Relaxed crystal structures

MgGa2Al (Pnma), relaxed in r2SCAN+rVV10:
{"group": "Pnma", "cell": {"a": 7.123, "b": 4.029, "c": 9.968}, "sites": [["Mg", "4c", 0.254, 0.25, 0.1906], ["Ga", "4c", 0.0419, 0.25, 0.8341], ["Ga", "4c", 0.2983, 0.25, 0.4774], ["Al", "4c", 0.4322, 0.25, 0.9141]]}

LiMgGa2 (I4/mmm), relaxed in r2SCAN+rVV10:
{"group": "I4/mmm", "cell": {"a": 4.02, "c": 8.254}, "sites": [["Li", "2a", 0, 0, 0], ["Mg", "2b", 0, 0, 0.5], ["Ga", "4d", 0, 0.5, 0.25]]}

NbCuGa2 (P4/mmm), relaxed in r2SCAN+rVV10:
{"group": "P4/mmm", "cell": {"a": 3.93, "c": 3.76}, "sites": [["Nb", "1a", 0, 0, 0], ["Cu", "1c", 0.5, 0.5, 0], ["Ga", "2e", 0, 0.5, 0.5]]}

LaRuGa2 (Pnma), relaxed in r2SCAN+rVV10:
{"group": "Pnma", "cell": {"a": 7.497, "b": 6.736, "c": 6.221}, "sites": [["La", "4c", 0.04, 0.25, 0.1031], ["Ru", "4c", 0.3486, 0.25, 0.8432], ["Ga", "8d", 0.1472, 0.0592, 0.5856]]}

LuPdGa2 (Cmcm), relaxed in r2SCAN+rVV10:
{"group": "Cmcm", "cell": {"a": 4.325, "b": 9.919, "c": 6.491}, "sites": [["Lu", "4c", 0, 0.0865, 0.25], ["Pd", "4c", 0, 0.7982, 0.25], ["Ga", "8f", 0, 0.3727, 0.0527]]}

CaPdGa2 (Cmcm), relaxed in r2SCAN+rVV10:
{"group": "Cmcm", "cell": {"a": 4.339, "b": 10.009, "c": 6.869}, "sites": [["Ca", "4c", 0, 0.0758, 0.25], ["Pd", "4c", 0, 0.791, 0.25], ["Ga", "8f", 0, 0.3614, 0.0576]]}

ZrAuGa2 (P4/mmm), relaxed in r2SCAN+rVV10:
{"group": "P4/mmm", "cell": {"a": 4.179, "c": 3.951}, "sites": [["Zr", "1a", 0, 0, 0], ["Au", "1c", 0.5, 0.5, 0], ["Ga", "2e", 0, 0.5, 0.5]]}

ZrGa3 (Pm-3m), relaxed in r2SCAN+rVV10:
{"group": "Pm-3m", "cell": {"a": 4.075}, "sites": [["Zr", "1a", 0, 0, 0], ["Ga", "3c", 0, 0.5, 0.5]]}

ZrAuGe2 (P4/mmm), relaxed in r2SCAN+rVV10:
{"group": "P4/mmm", "cell": {"a": 4.324, "c": 3.78}, "sites": [["Zr", "1a", 0, 0, 0], ["Au", "1c", 0.5, 0.5, 0], ["Ge", "2e", 0, 0.5, 0.5]]}

LaRuGa2 (Cmcm), relaxed in r2SCAN+rVV10:
{"group": "Cmcm", "cell": {"a": 3.984, "b": 10.015, "c": 7.885}, "sites": [["La", "4c", 0, 0.0562, 0.25], ["Ru", "4c", 0, 0.7931, 0.25], ["Ga", "8f", 0, 0.3375, 0.0443]]}

LiMgGa2 (F-43m), relaxed in r2SCAN+rVV10:
{"group": "F-43m", "cell": {"a": 6.505}, "sites": [["Ga", "4a", 0, 0, 0], ["Ga", "4c", 0.25, 0.25, 0.25], ["Li", "4b", 0.5, 0.5, 0.5], ["Mg", "4d", 0.75, 0.75, 0.75]]}

LuPdGa2 (Cmcm), relaxed in PBEsol:
{"group": "Cmcm", "cell": {"a": 4.308, "b": 9.897, "c": 6.49}, "sites": [["Lu", "4c", 0, 0.0859, 0.25], ["Pd", "4c", 0, 0.7982, 0.25], ["Ga", "8f", 0, 0.3721, 0.0519]]}

MgGa2Al (Pnma), relaxed in PBEsol:
{"group": "Pnma", "cell": {"a": 7.06, "b": 4.061, "c": 10.047}, "sites": [["Mg", "4c", 0.2471, 0.25, 0.1888], ["Ga", "4c", 0.0485, 0.25, 0.8328], ["Ga", "4c", 0.3017, 0.25, 0.4768], ["Al", "4c", 0.4357, 0.25, 0.9141]]}
